Relaxed surfaces of ZnNi6Ga5 (P-3m1)

Miller indices refer to the conventional cell with roughly a = 4.1 Å, c = 10.0 Å. A slab's termination, or an adsorbate's site, needn't be the most stable one. Unless it was free, the lattice is the bulk crystal's, which may come from another functional.

A (01-14) slab with Cl added as an adsorbate (ClGa50Ni60Zn10), relaxed in r2SCAN with the first 72 atoms held:
121
Lattice="8.1275 0 0 0 17.2432 0 0 0 22.2013" pbc="T T F"
Ga 2.032 0.006 5.643
Ga 6.096 0.006 5.643
Ga 2.032 2.86 5.648
Ga 6.096 2.86 5.648
Ga 2.032 5.731 5.626
Ga 6.096 5.731 5.626
Ga 2.032 14.391 5.614
Ga 6.096 14.391 5.614
Zn 2.032 8.615 5.698
Zn 6.096 8.615 5.698
Ga 2.032 11.513 5.68
Ga 6.096 11.513 5.68
Ni 0 1.426 5.881
Ni 4.064 1.426 5.881
Ni 0 4.278 5.897
Ni 4.064 4.278 5.897
Ni 0 7.058 5.923
Ni 4.064 7.058 5.923
Ni 0 10.17 5.887
Ni 4.064 10.17 5.887
Ni 0 13 5.873
Ni 4.064 13 5.873
Ni 0 15.807 5.894
Ni 4.064 15.807 5.894
Ga 0 8.65 7.716
Ga 4.064 8.65 7.716
Ga 0 0.007 7.819
Ga 4.064 0.007 7.819
Ga 0 2.847 7.826
Ga 4.064 2.847 7.826
Ga 0 5.699 7.846
Ga 4.064 5.699 7.846
Ni 2.032 10.067 7.832
Ni 6.096 10.067 7.832
Zn 0 11.543 7.829
Zn 4.064 11.543 7.829
Ni 2.032 12.98 7.798
Ni 6.096 12.98 7.798
Ga 0 14.363 7.846
Ga 4.064 14.363 7.846
Ni 2.032 15.834 7.842
Ni 6.096 15.834 7.842
Ni 2.032 1.418 7.911
Ni 6.096 1.418 7.911
Ni 2.032 4.277 7.88
Ni 6.096 4.277 7.88
Ni 2.032 7.158 7.852
Ni 6.096 7.158 7.852
Ni 0 7.224 9.796
Ni 4.064 7.224 9.796
Ga 2.032 8.637 9.81
Ga 6.096 8.637 9.81
Ni 0 10.055 9.817
Ni 4.064 10.055 9.817
Ga 2.032 11.539 9.787
Ga 6.096 11.539 9.787
Ni 0 15.813 9.821
Ni 4.064 15.813 9.821
Ni 0 1.441 9.884
Ni 4.064 1.441 9.884
Ga 2.032 2.86 9.892
Ga 6.096 2.86 9.892
Ni 0 4.273 9.906
Ni 4.064 4.273 9.906
Ga 2.032 5.748 9.851
Ga 6.096 5.748 9.851
Ni 0 12.927 9.88
Ni 4.064 12.927 9.88
Zn 2.032 14.37 9.851
Zn 6.096 14.37 9.851
Ga 2.032 17.201 9.914
Ga 6.096 17.201 9.914
Ni 6.096 4.355 11.849
Ga 0 5.833 11.827
Ga 4.063 5.833 11.827
Ni 2.032 7.239 11.823
Ni 6.096 7.24 11.822
Ni 2.032 10.088 11.79
Ni 6.096 10.088 11.788
Ga 4.069 14.356 11.846
Ga 8.122 14.356 11.846
Ni 2.032 1.429 11.937
Ni 6.096 1.428 11.89
Ni 2.032 4.344 11.882
Ga 0 8.667 11.87
Ga 4.064 8.667 11.87
Ga 0 11.49 11.876
Ga 4.063 11.49 11.876
Ni 2.032 12.903 11.862
Ni 6.096 12.898 11.86
Ni 2.032 15.711 11.865
Ni 6.096 15.735 11.894
Zn 4.066 17.183 11.873
Zn 8.125 17.183 11.873
Ga 0.004 2.846 12.024
Ga 4.059 2.846 12.024
Ni 4.097 4.547 13.748
Ni 8.094 4.547 13.748
Ni 4.083 1.257 13.829
Ni 8.109 1.257 13.829
Ni 0 7.265 13.801
Ni 4.064 7.265 13.801
Ni 0.001 10.088 13.825
Ni 4.062 10.088 13.825
Ni 0 12.913 13.815
Ni 4.064 12.913 13.815
Ni 4.067 15.677 13.823
Ni 8.124 15.677 13.823
Ga 2.032 17.115 13.939
Zn 6.096 2.905 13.952
Zn 2.032 3.028 14.003
Ga 6.096 17.169 14.013
Ga 2.032 5.827 14.073
Ga 6.096 5.834 14.1
Ga 2.032 8.659 14.068
Ga 6.096 8.661 14.064
Ga 2.032 11.487 14.082
Ga 6.096 11.487 14.077
Ga 2.032 14.312 14.118
Ga 6.096 14.321 14.109
Cl 2.032 1.843 15.949
